Relaxed crystal structures

La2(O2)3 (R-3c), relaxed in r2SCAN:
{"group": "R-3c", "cell": {"a": 6.179, "c": 20.147}, "sites": [["La", "12c", 0, 0, 0.3702], ["O", "36f", 0.3287, 0.0635, 0.2825]]}

La4O5(O2) (Iba2), relaxed in r2SCAN:
{"group": "Iba2", "cell": {"a": 11.507, "b": 11.482, "c": 11.426}, "sites": [["La", "8c", 0.2447, -0.0028, 0.25], ["La", "8c", 0.9664, 0.7537, 0.2509], ["La", "8c", 0.2572, 0.7258, -0.0038], ["La", "4a", 0, 0, 0.9742], ["La", "4b", 0, 0.5, 0.0134], ["O", "8c", 0.3808, 0.1258, 0.131], ["O", "8c", 0.328, 0.2061, 0.2155], ["O", "8c", 0.3865, 0.898, 0.3726], ["O", "8c", 0.1446, 0.1307, 0.3918], ["O", "8c", 0.1102, 0.1006, 0.1252], ["O", "8c", 0.1191, 0.8709, 0.3606], ["O", "8c", 0.3604, 0.8721, 0.1013]]}

La6O8(O2) (C2/m), relaxed in r2SCAN:
{"group": "C2/m", "cell": {"a": 15.242, "b": 3.809, "c": 9.114, "beta": 101.93}, "sites": [["La", "4i", 0.1356, 0.5, 0.5152], ["La", "4i", 0.2079, 0.5, 0.1543], ["La", "4i", 0.4609, 0.5, 0.1815], ["O", "4i", 0.1857, 0, 0.3485], ["O", "4i", 0.3208, 0.5, 0.0095], ["O", "4i", 0.3486, 0.5, 0.327], ["O", "4i", 0.4947, 0, 0.3352], ["O", "4i", 0.0477, 0.5, 0.0306]]}

La6O8(O2) (C2/m), relaxed in r2SCAN:
{"group": "C2/m", "cell": {"a": 13.943, "b": 4.071, "c": 9.622, "beta": 107.01}, "sites": [["La", "4i", 0.1464, 0.5, 0.5324], ["La", "4i", 0.1899, 0.5, 0.1253], ["La", "4i", 0.4735, 0.5, 0.2229], ["O", "4i", 0.1619, 0, 0.347], ["O", "4i", 0.3268, 0.5, 0.0047], ["O", "4i", 0.3335, 0.5, 0.3246], ["O", "4i", 0.4876, 0, 0.3518], ["O", "4i", 0.0003, 0.5, 0.0763]]}

La2O(O2)2 (C2/c), relaxed in r2SCAN:
{"group": "C2/c", "cell": {"a": 11.346, "b": 6.8, "c": 6.232, "beta": 123.76}, "sites": [["La", "8f", 0.1064, 0.2294, 0.1068], ["O", "4e", 0, 0.0182, 0.25], ["O", "8f", 0.1432, 0.7093, 0.2302], ["O", "8f", 0.1405, 0.5906, 0.0295]]}

La2O2(O2) (P21/c), relaxed in r2SCAN:
{"group": "P2_1/a", "cell": {"a": 7.074, "b": 3.935, "c": 6.663, "beta": 95.74}, "sites": [["La", "4e", 0.8552, 0.0263, 0.2317], ["O", "4e", 0.8231, 0.0221, 0.8656], ["O", "4e", 0.441, 0.0892, 0.5685]]}

La16O23(O2) (P1), relaxed in r2SCAN:
{"group": "P1", "cell": {"a": 9.868, "b": 9.866, "c": 9.861, "alpha": 109.33, "beta": 109.36, "gamma": 109.48}, "sites": [["La", "1a", 0.5, 0.5, 0.5], ["La", "1a", 0.4964, -0.0014, 0.0032], ["La", "1a", -0.0077, 0.5002, 0.0046], ["La", "1a", -0.0014, 0.0002, 0.5054], ["La", "1a", 0.2473, 0.2218, 0.9749], ["La", "1a", 0.969, 0.2503, 0.2257], ["La", "1a", 0.2225, 0.9709, 0.2554], ["La", "1a", 0.2472, 0.7184, 0.4747], ["La", "1a", 0.469, 0.2449, 0.7239], ["La", "1a", 0.7187, 0.4698, 0.2518], ["La", "1a", 0.7554, 0.7854, 0.0395], ["La", "1a", 0.0227, 0.7517, 0.7848], ["La", "1a", 0.7768, 0.0277, 0.754], ["La", "1a", 0.7448, 0.2791, 0.5326], ["La", "1a", 0.5269, 0.7505, 0.2824], ["La", "1a", 0.2637, 0.5282, 0.7534], ["O", "1a", 0.5089, 0.521, 0.7653], ["O", "1a", 0.6708, 0.542, 0.7882], ["O", "1a", 0.5249, 0.7656, 0.5417], ["O", "1a", 0.7681, 0.5371, 0.523], ["O", "1a", 0.7298, 0.9887, 0.9682], ["O", "1a", 0.9816, 0.7446, 1.0093], ["O", "1a", 0.9884, 0.9642, 0.736], ["O", "1a", 0.7683, 0.7329, 0.2624], ["O", "1a", 0.2513, 0.7669, 0.7363], ["O", "1a", 0.7269, 0.2487, 0.7703], ["O", "1a", 0.9706, 0.51, 0.2449], ["O", "1a", 0.2423, 0.9737, 0.5179], ["O", "1a", 0.5073, 0.2396, 0.9741], ["O", "1a", 0.4703, 0.2324, 0.4649], ["O", "1a", 0.4608, 0.4734, 0.2364], ["O", "1a", 0.2267, 0.4627, 0.4783], ["O", "1a", 0.2693, 0.0133, 0.0412], ["O", "1a", 0.0351, 0.271, 0.0155], ["O", "1a", 0.0082, 0.0368, 0.2742], ["O", "1a", 0.2258, 0.2671, 0.744], ["O", "1a", 0.7367, 0.228, 0.2701], ["O", "1a", 0.2657, 0.7368, 0.2359], ["O", "1a", 0.0195, 0.4897, 0.7635], ["O", "1a", 0.7569, 0.0266, 0.4921], ["O", "1a", 0.4837, 0.7572, 0.0292]]}

La2O2(O2) (P3121), relaxed in r2SCAN:
{"group": "P3_121", "cell": {"a": 4.026, "c": 19.9}, "sites": [["La", "6c", 0.6688, 0.4697, 0.2437], ["O", "6c", 0.668, 0.4645, 0.1205], ["O", "6c", 0.8514, 0.835, 0.3567]]}
